Relaxed crystal structures

Hf3O5 (P63/mmc), relaxed in r2SCAN:
{"group": "P6_3/mmc", "cell": {"a": 3.53, "c": 17.933}, "sites": [["Hf", "2b", 0, 0, 0.25], ["Hf", "4f", "1/3", "2/3", 0.5839], ["O", "2c", "1/3", "2/3", 0.25], ["O", "4e", 0, 0, 0.1294], ["O", "4f", "1/3", "2/3", 0.0424]]}

Hf3O5 (P21/c), relaxed in r2SCAN:
{"group": "P2_1/c", "cell": {"a": 15.017, "b": 5.162, "c": 5.194, "beta": 96.69}, "sites": [["Hf", "4e", 0.0837, 0.0191, 0.2701], ["Hf", "4e", 0.2354, 0.9651, 0.8298], ["Hf", "4e", 0.4235, 0.0383, 0.2182], ["O", "4e", 0.1471, 0.7567, 0.5382], ["O", "4e", 0.1695, 0.2488, 0.5589], ["O", "4e", 0.3051, 0.6574, 0.693], ["O", "4e", 0.3541, 0.3408, 0.3545], ["O", "4e", 0.4829, 0.7577, 0.4849]]}

Hf3O5 (C2/m), relaxed in r2SCAN:
{"group": "C2/m", "cell": {"a": 10.666, "b": 3.966, "c": 10.069, "beta": 91.88}, "sites": [["Hf", "4i", 0.1242, 0, 0.0425], ["Hf", "4i", 0.7853, 0, 0.2641], ["Hf", "4i", 0.0535, 0, 0.3606], ["O", "4i", 0.6925, 0, 0.0634], ["O", "4i", 0.2339, 0, 0.2424], ["O", "4i", 0.5979, 0, 0.3405], ["O", "4i", 0.9552, 0, 0.1631], ["O", "4i", 0.8734, 0, 0.4448]]}

Hf3O5 (Cc), relaxed in r2SCAN:
{"group": "Cc", "cell": {"a": 72.012, "b": 5.193, "c": 5.269, "beta": 89.76}, "sites": [["Hf", "4a", 0, 0.7912, 0.25], ["Hf", "4a", 0.0696, 0.7913, 0.0777], ["Hf", "4a", 0.1397, 0.7916, 0.9152], ["Hf", "4a", 0.2097, 0.7916, 0.753], ["Hf", "4a", 0.2798, 0.7916, 0.591], ["Hf", "4a", 0.3498, 0.7915, 0.4292], ["Hf", "4a", 0.4197, 0.7894, 0.2685], ["Hf", "4a", 0.0309, 0.7093, 0.7536], ["Hf", "4a", 0.101, 0.7083, 0.5883], ["Hf", "4a", 0.171, 0.7083, 0.4262], ["Hf", "4a", 0.2411, 0.7083, 0.2641], ["Hf", "4a", 0.3111, 0.7083, 0.1022], ["Hf", "4a", 0.3811, 0.7079, 0.9421], ["Hf", "4a", 0.4489, 0.6816, 0.7718], ["Hf", "4a", 0.4717, 0.7913, 0.2649], ["O", "4a", 0.0118, 0.5046, 0.4906], ["O", "4a", 0.0816, 0.5075, 0.3208], ["O", "4a", 0.1516, 0.5079, 0.1586], ["O", "4a", 0.2217, 0.5079, 0.9966], ["O", "4a", 0.2917, 0.5079, 0.8345], ["O", "4a", 0.3616, 0.5069, 0.6717], ["O", "4a", 0.4286, 0.5152, 0.525], ["O", "4a", 0.0185, 0.9962, 0.5063], ["O", "4a", 0.0888, 0.9917, 0.3448], ["O", "4a", 0.1589, 0.9917, 0.1827], ["O", "4a", 0.229, 0.9917, 0.0206], ["O", "4a", 0.299, 0.9916, 0.8585], ["O", "4a", 0.3691, 0.9901, 0.6976], ["O", "4a", 0.0453, 0.4143, 0.5846], ["O", "4a", 0.1152, 0.4122, 0.423], ["O", "4a", 0.1853, 0.412, 0.261], ["O", "4a", 0.2553, 0.4119, 0.0989], ["O", "4a", 0.3253, 0.4115, 0.9373], ["O", "4a", 0.3947, 0.408, 0.7802], ["O", "4a", 0.055, 0.0844, 0.2454], ["O", "4a", 0.1253, 0.0872, 0.0808], ["O", "4a", 0.1953, 0.0875, 0.9185], ["O", "4a", 0.2654, 0.0875, 0.7564], ["O", "4a", 0.3355, 0.0877, 0.5944], ["O", "4a", 0.4061, 0.0872, 0.4375]]}

Hf3O5 (P21), relaxed in r2SCAN:
{"group": "P2_1", "cell": {"a": 5.102, "b": 5.191, "c": 37.122, "beta": 85.32}, "sites": [["Hf", "2a", 0.7131, 0.542, 0.0059], ["Hf", "2a", 0.4604, 0.5419, 0.147], ["Hf", "2a", 0.2067, 0.5418, 0.2882], ["Hf", "2a", -0.019, 0.5286, 0.4241], ["Hf", "2a", 0.1606, 0.4583, 0.0647], ["Hf", "2a", 0.9081, 0.4583, 0.2057], ["Hf", "2a", 0.6536, 0.4537, 0.3468], ["Hf", "2a", 0.5868, 0.9583, 0.0764], ["Hf", "2a", 0.334, 0.9586, 0.2175], ["Hf", "2a", 0.0844, 0.965, 0.3583], ["Hf", "2a", 0.0343, 0.042, 0.1352], ["Hf", "2a", 0.7822, 0.041, 0.2762], ["Hf", "2a", 0.553, 0.0227, 0.419], ["Hf", "2a", 0.5308, 0.4633, 0.4787], ["Hf", "2a", 0.0203, 0.0521, 0.4737], ["O", "2a", 0.0476, 0.3357, 0.0131], ["O", "2a", 0.7951, 0.336, 0.1541], ["O", "2a", 0.5429, 0.3373, 0.2952], ["O", "2a", 0.2952, 0.322, 0.4378], ["O", "2a", 0.826, 0.6646, 0.0575], ["O", "2a", 0.5727, 0.6639, 0.1987], ["O", "2a", 0.3152, 0.658, 0.3415], ["O", "2a", 0.9213, 0.1645, 0.0836], ["O", "2a", 0.6692, 0.1635, 0.2246], ["O", "2a", 0.4179, 0.1601, 0.366], ["O", "2a", 0.6995, 0.8359, 0.1281], ["O", "2a", 0.4449, 0.8374, 0.2696], ["O", "2a", 0.1765, 0.87, 0.416], ["O", "2a", 0.3897, 0.7581, 0.0323], ["O", "2a", 0.1371, 0.7578, 0.1733], ["O", "2a", 0.8859, 0.7573, 0.314], ["O", "2a", 0.484, 0.2421, 0.0383], ["O", "2a", 0.2314, 0.2415, 0.1793], ["O", "2a", -0.0193, 0.2393, 0.3198], ["O", "2a", 0.2634, 0.7423, 0.1028], ["O", "2a", 0.0108, 0.743, 0.2438], ["O", "2a", 0.7642, 0.7399, 0.384], ["O", "2a", 0.3577, 0.2583, 0.1088], ["O", "2a", 0.1054, 0.26, 0.2497], ["O", "2a", 0.856, 0.2522, 0.389]]}

Hf3O5 (P21/c), relaxed in r2SCAN:
{"group": "P2_1/c", "cell": {"a": 5.165, "b": 15.115, "c": 5.366, "beta": 100.31}, "sites": [["Hf", "4e", 0.272, 0.0141, 0.2098], ["Hf", "4e", 0.2751, 0.3475, 0.2087], ["Hf", "4e", 0.2706, 0.6812, 0.211], ["O", "4e", 0.0566, 0.0981, 0.3776], ["O", "4e", 0.0508, 0.4327, 0.3755], ["O", "4e", 0.0506, 0.7648, 0.3771], ["O", "4e", 0.4601, 0.5878, 0.477], ["O", "4e", 0.4512, 0.9156, 0.4745]]}

Hf3O5 (P21), relaxed in r2SCAN:
{"group": "P2_1", "cell": {"a": 5.108, "b": 5.225, "c": 36.387, "beta": 85.51}, "sites": [["Hf", "2a", 0.7133, 0.5441, 0.006], ["Hf", "2a", 0.4646, 0.5441, 0.1493], ["Hf", "2a", 0.2156, 0.542, 0.2927], ["Hf", "2a", 1.0008, 0.5168, 0.4316], ["Hf", "2a", 0.1624, 0.4599, 0.0657], ["Hf", "2a", 0.9139, 0.4602, 0.209], ["Hf", "2a", 0.6651, 0.4597, 0.3528], ["Hf", "2a", 0.589, 0.9598, 0.0776], ["Hf", "2a", 0.3397, 0.96, 0.221], ["Hf", "2a", 0.0913, 0.9643, 0.3632], ["Hf", "2a", 0.0381, 0.0441, 0.1373], ["Hf", "2a", 0.7891, 0.0441, 0.2805], ["Hf", "2a", 0.5531, 1.0387, 0.423], ["Hf", "2a", 0.4928, 0.4196, 0.4826], ["Hf", "2a", 0.0387, 0.044, 0.4785], ["O", "2a", 0.0496, 0.3404, 0.0129], ["O", "2a", 0.801, 0.3405, 0.1562], ["O", "2a", 0.5524, 0.3419, 0.2997], ["O", "2a", 0.762, 0.7358, 0.4716], ["O", "2a", 0.826, 0.6636, 0.0588], ["O", "2a", 0.5766, 0.6633, 0.2023], ["O", "2a", 0.3235, 0.655, 0.3475], ["O", "2a", 0.9253, 0.1636, 0.0845], ["O", "2a", 0.6763, 0.1633, 0.2279], ["O", "2a", 0.4328, 0.157, 0.3712], ["O", "2a", 0.7015, 0.8405, 0.1305], ["O", "2a", 0.4503, 0.8422, 0.2744], ["O", "2a", 0.1787, 0.8823, 0.4219], ["O", "2a", 0.391, 0.7604, 0.0329], ["O", "2a", 0.1422, 0.76, 0.1762], ["O", "2a", 0.8942, 0.7588, 0.3192], ["O", "2a", 0.4847, 0.2436, 0.0388], ["O", "2a", 0.2361, 0.2429, 0.182], ["O", "2a", 0.9893, 0.2408, 0.3241], ["O", "2a", 0.2666, 0.7437, 0.1045], ["O", "2a", 0.0177, 0.7443, 0.2477], ["O", "2a", 0.78, 0.7447, 0.3905], ["O", "2a", 0.3604, 0.2606, 0.1104], ["O", "2a", 0.1125, 0.2623, 0.2534], ["O", "2a", 0.8838, 0.2557, 0.3935]]}

Hf3O5 (P-1), relaxed in r2SCAN:
{"group": "P-1", "cell": {"a": 5.129, "b": 36.655, "c": 5.247, "alpha": 85.75, "beta": 98.94, "gamma": 90.97}, "sites": [["Hf", "2i", 0.276, 0.0058, 0.2052], ["Hf", "2i", 0.2817, 0.1478, 0.1321], ["Hf", "2i", 0.2868, 0.2899, 0.0561], ["Hf", "2i", 0.2799, 0.4276, 0.9879], ["Hf", "2i", 0.2783, 0.0652, 0.6749], ["Hf", "2i", 0.2837, 0.2073, 0.6025], ["Hf", "2i", 0.2919, 0.35, 0.5354], ["Hf", "2i", 0.2404, 0.4819, 0.4831], ["Hf", "2i", 0.7273, 0.0768, 0.2526], ["Hf", "2i", 0.7324, 0.2188, 0.1811], ["Hf", "2i", 0.737, 0.36, 0.1192], ["Hf", "2i", 0.7591, 0.4801, 0.0359], ["Hf", "2i", 0.7296, 0.1362, 0.722], ["Hf", "2i", 0.7355, 0.2784, 0.6494], ["Hf", "2i", 0.747, 0.4217, 0.5756], ["O", "2i", 0.0743, 0.0227, 0.8268], ["O", "2i", 0.0814, 0.1644, 0.7525], ["O", "2i", 0.0949, 0.3044, 0.6684], ["O", "2i", 0.1404, 0.431, 0.5956], ["O", "2i", 0.5528, 0.0343, 0.5023], ["O", "2i", 0.558, 0.1764, 0.4289], ["O", "2i", 0.5603, 0.3184, 0.3518], ["O", "2i", 0.553, 0.0367, 0.0012], ["O", "2i", 0.5593, 0.1786, 0.9284], ["O", "2i", 0.5681, 0.3197, 0.857], ["O", "2i", 0.0753, 0.0483, 0.3135], ["O", "2i", 0.0819, 0.1908, 0.2381], ["O", "2i", 0.0981, 0.3371, 0.141], ["O", "2i", 0.9299, 0.0936, 0.6141], ["O", "2i", 0.9319, 0.2347, 0.5461], ["O", "2i", 0.9261, 0.3721, 0.4905], ["O", "2i", 0.4529, 0.1053, 0.9264], ["O", "2i", 0.4586, 0.247, 0.8564], ["O", "2i", 0.4847, 0.3868, 0.7996], ["O", "2i", 0.4527, 0.1077, 0.425], ["O", "2i", 0.4577, 0.2501, 0.3531], ["O", "2i", 0.4678, 0.3928, 0.2949], ["O", "2i", 0.9312, 0.1195, 0.101], ["O", "2i", 0.9346, 0.2626, 0.0331], ["O", "2i", 0.8899, 0.4171, 0.9999]]}

Hf3O5 (P-1), relaxed in r2SCAN:
{"group": "P-1", "cell": {"a": 5.11, "b": 5.21, "c": 36.793, "alpha": 85.86, "beta": 89.8, "gamma": 89.82}, "sites": [["Hf", "2i", 0.2401, 0.027, 0.0296], ["Hf", "2i", 0.0676, 0.9549, 0.1715], ["Hf", "2i", 0.8942, 0.8842, 0.3136], ["Hf", "2i", 0.6732, 0.5211, 0.0414], ["Hf", "2i", 0.5009, 0.4491, 0.1833], ["Hf", "2i", 0.3296, 0.3761, 0.3252], ["Hf", "2i", 0.1543, 0.4069, 0.1006], ["Hf", "2i", 0.9819, 0.335, 0.2425], ["Hf", "2i", 0.8127, 0.2651, 0.3859], ["Hf", "2i", 0.5874, 0.901, 0.1124], ["Hf", "2i", 0.4146, 0.8288, 0.2543], ["Hf", "2i", 0.2648, 0.7739, 0.3936], ["Hf", "2i", 0.7962, 0.8097, 0.4538], ["Hf", "2i", 0.2058, 0.2552, 0.4556], ["Hf", "2i", 0.7335, 0.3202, 0.5], ["O", "2i", 0.5481, 0.2566, 0.003], ["O", "2i", 0.3756, 0.1846, 0.145], ["O", "2i", 0.2034, 0.1129, 0.2873], ["O", "2i", 0.9013, 0.8254, 0.0225], ["O", "2i", 0.7288, 0.7534, 0.1645], ["O", "2i", 0.5553, 0.6827, 0.3072], ["O", "2i", 0.0126, 0.3123, 0.0485], ["O", "2i", 0.8403, 0.2404, 0.1904], ["O", "2i", 0.6691, 0.168, 0.3328], ["O", "2i", 0.3651, 0.7237, 0.068], ["O", "2i", 0.1932, 0.6515, 0.2097], ["O", "2i", 0.0284, 0.585, 0.3501], ["O", "2i", 0.4625, 0.2043, 0.0739], ["O", "2i", 0.29, 0.1318, 0.216], ["O", "2i", 0.1217, 0.0667, 0.3587], ["O", "2i", 0.815, 0.6157, 0.0935], ["O", "2i", 0.6422, 0.5434, 0.2356], ["O", "2i", 0.4659, 0.4516, 0.3802], ["O", "2i", 0.9263, 0.1025, 0.1194], ["O", "2i", 0.7541, 0.0299, 0.2614], ["O", "2i", 0.6172, 0.9276, 0.4026], ["O", "2i", 0.2797, 0.6715, 0.1388], ["O", "2i", 0.1094, 0.5997, 0.2801], ["O", "2i", 0.9963, 0.5232, 0.4185], ["O", "1b", 0, 0, 0.5], ["O", "1f", 0.5, 0, 0.5]]}

Hf3O5 (I-4m2), relaxed in r2SCAN:
{"group": "I-4m2", "cell": {"a": 3.573, "c": 14.941}, "sites": [["Hf", "2a", 0, 0, 0], ["Hf", "4e", 0, 0, 0.3317], ["O", "2c", 0, 0.5, 0.25], ["O", "4f", 0, 0.5, 0.0769], ["O", "4f", 0, 0.5, 0.9066]]}

Hf3O5 (C2), relaxed in r2SCAN:
{"group": "C2", "cell": {"a": 74.977, "b": 5.167, "c": 5.097, "beta": 89.65}, "sites": [["Hf", "4c", 0.2529, 0.5419, 0.7163], ["Hf", "4c", 0.3228, 0.5419, 0.5408], ["Hf", "4c", 0.3927, 0.542, 0.3641], ["Hf", "4c", 0.4604, 0.5307, 0.1959], ["Hf", "4c", 0.282, 0.4584, 0.196], ["Hf", "4c", 0.3519, 0.4584, 0.0205], ["Hf", "4c", 0.4218, 0.4551, 0.8424], ["Hf", "4c", 0.2878, 0.9584, 0.6286], ["Hf", "4c", 0.3577, 0.9585, 0.453], ["Hf", "4c", 0.4276, 0.9649, 0.2789], ["Hf", "4c", 0.317, 0.0418, 0.1082], ["Hf", "4c", 0.3868, 0.0407, 0.933], ["Hf", "4c", 0.4577, 0.0308, 0.7762], ["Hf", "4c", 0.4873, 0.4836, 0.7681], ["Hf", "4c", 0.4863, 0.0544, 0.251], ["O", "4c", 0.2567, 0.3324, 0.0529], ["O", "4c", 0.3266, 0.3322, 0.8772], ["O", "4c", 0.3967, 0.3303, 0.6999], ["O", "4c", 0.4687, 0.3085, 0.5089], ["O", "4c", 0.2783, 0.6679, 0.8594], ["O", "4c", 0.3481, 0.6682, 0.6839], ["O", "4c", 0.4187, 0.6667, 0.5059], ["O", "4c", 0.2916, 0.1679, 0.9651], ["O", "4c", 0.3616, 0.1683, 0.7892], ["O", "4c", 0.4322, 0.1715, 0.6095], ["O", "4c", 0.3132, 0.8323, 0.7717], ["O", "4c", 0.3832, 0.8316, 0.5955], ["O", "4c", 0.4563, 0.855, 0.4114], ["O", "4c", 0.2659, 0.7578, 0.4073], ["O", "4c", 0.3358, 0.7576, 0.2319], ["O", "4c", 0.4054, 0.7561, 0.0571], ["O", "4c", 0.269, 0.2425, 0.5049], ["O", "4c", 0.3389, 0.2423, 0.3294], ["O", "4c", 0.4086, 0.2393, 0.1546], ["O", "4c", 0.3009, 0.7426, 0.3196], ["O", "4c", 0.3707, 0.7433, 0.1441], ["O", "4c", 0.44, 0.7436, 0.9739], ["O", "4c", 0.3039, 0.2578, 0.4172], ["O", "4c", 0.3738, 0.2592, 0.2416], ["O", "4c", 0.4428, 0.2521, 0.0657]]}

Hf3O5 (P-1), relaxed in r2SCAN:
{"group": "P-1", "cell": {"a": 5.094, "b": 5.169, "c": 22.672, "alpha": 96.18, "beta": 96.24, "gamma": 90.02}, "sites": [["Hf", "2i", 0.2648, 0.9813, 0.0487], ["Hf", "2i", 0.7072, 0.4906, 0.0682], ["Hf", "2i", 0.2372, 0.6189, 0.1655], ["Hf", "2i", 0.6784, 0.1293, 0.1854], ["Hf", "2i", 0.207, 0.0873, 0.2827], ["Hf", "2i", 0.6529, 0.6076, 0.3017], ["Hf", "2i", 0.2075, 0.7141, 0.4031], ["Hf", "2i", 0.6457, 0.2175, 0.4103], ["Hf", "2i", 0.2718, 0.2262, 0.5037], ["O", "2i", 0.0215, 0.925, 0.1982], ["O", "2i", 0.9838, 0.0259, 0.4395], ["O", "2i", 0.9213, 0.1844, 0.0363], ["O", "2i", 0.8641, 0.2928, 0.2728], ["O", "2i", 0.0505, 0.7053, 0.0808], ["O", "2i", 0.9931, 0.8182, 0.3169], ["O", "2i", 0.8927, 0.4053, 0.1536], ["O", "2i", 0.8273, 0.5552, 0.3982], ["O", "2i", 0.3933, 0.3641, 0.2278], ["O", "2i", 0.5515, 0.7446, 0.0052], ["O", "2i", 0.4962, 0.852, 0.2381], ["O", "2i", 0.4204, 0.2957, 0.1115], ["O", "2i", 0.372, 0.4016, 0.3435], ["O", "2i", 0.5237, 0.8169, 0.122], ["O", "2i", 0.466, 0.9168, 0.3527]]}

Hf3O5 (P21/m), relaxed in r2SCAN:
{"group": "P2_1/m", "cell": {"a": 5.804, "b": 3.392, "c": 19.923, "beta": 92.63}, "sites": [["Hf", "2e", 0.0539, 0.25, 0.1575], ["Hf", "2e", 0.1023, 0.25, 0.6321], ["Hf", "2e", 0.3805, 0.25, 0.3331], ["Hf", "2e", 0.4242, 0.25, 0.8075], ["Hf", "2e", 0.7386, 0.25, 0.9821], ["Hf", "2e", 0.7866, 0.25, 0.5022], ["O", "2e", 0.0237, 0.25, 0.3207], ["O", "2e", 0.0298, 0.25, 0.0525], ["O", "2e", 0.0577, 0.25, 0.7965], ["O", "2e", 0.3495, 0.25, 0.227], ["O", "2e", 0.3717, 0.25, 0.972], ["O", "2e", 0.4097, 0.25, 0.7015], ["O", "2e", 0.6734, 0.25, 0.4003], ["O", "2e", 0.6877, 0.25, 0.1464], ["O", "2e", 0.7149, 0.25, 0.8772], ["O", "2e", 0.7272, 0.25, 0.6101]]}

Hf3O5 (P21/m), relaxed in r2SCAN:
{"group": "P2_1/m", "cell": {"a": 5.805, "b": 3.415, "c": 39.745, "beta": 90.84}, "sites": [["Hf", "2e", 0.0044, 0.25, 0.7722], ["Hf", "2e", 0.2986, 0.25, 0.8596], ["Hf", "2e", 0.5929, 0.25, 0.9472], ["Hf", "2e", 0.8872, 0.25, 0.0347], ["Hf", "2e", 0.1816, 0.25, 0.1223], ["Hf", "2e", 0.4761, 0.25, 0.2099], ["Hf", "2e", 0.7718, 0.25, 0.2976], ["Hf", "2e", 0.0797, 0.25, 0.3853], ["Hf", "2e", 0.4516, 0.25, 0.4687], ["Hf", "2e", 0.7099, 0.25, 0.685], ["Hf", "2e", 0.404, 0.25, 0.5976], ["Hf", "2e", 0.1095, 0.25, 0.5301], ["O", "2e", 0.6387, 0.25, 0.7674], ["O", "2e", 0.9329, 0.25, 0.8549], ["O", "2e", 0.2272, 0.25, 0.9425], ["O", "2e", 0.5215, 0.25, 0.03], ["O", "2e", 0.8159, 0.25, 0.1176], ["O", "2e", 0.1104, 0.25, 0.2051], ["O", "2e", 0.4069, 0.25, 0.2922], ["O", "2e", 0.7242, 0.25, 0.3796], ["O", "2e", 0.3443, 0.25, 0.6796], ["O", "2e", 0.033, 0.25, 0.5858], ["O", "2e", 0.2872, 0.25, 0.8073], ["O", "2e", 0.5816, 0.25, 0.8948], ["O", "2e", 0.8759, 0.25, 0.9824], ["O", "2e", 0.1702, 0.25, 0.07], ["O", "2e", 0.4646, 0.25, 0.1576], ["O", "2e", 0.7596, 0.25, 0.2452], ["O", "2e", 0.0594, 0.25, 0.3323], ["O", "2e", 0.3626, 0.25, 0.4181], ["O", "2e", -0.0071, 0.25, 0.7198], ["O", "2e", 0.707, 0.25, 0.6321]]}

HfO2 (P21/m), relaxed in r2SCAN:
{"group": "P2_1/m", "cell": {"a": 5.821, "b": 3.457, "c": 3.828, "beta": 115.61}, "sites": [["Hf", "2e", 0.2308, 0.25, 0.3994], ["O", "2e", 0.5807, 0.25, 0.347], ["O", "2e", 0.0655, 0.25, 0.8]]}
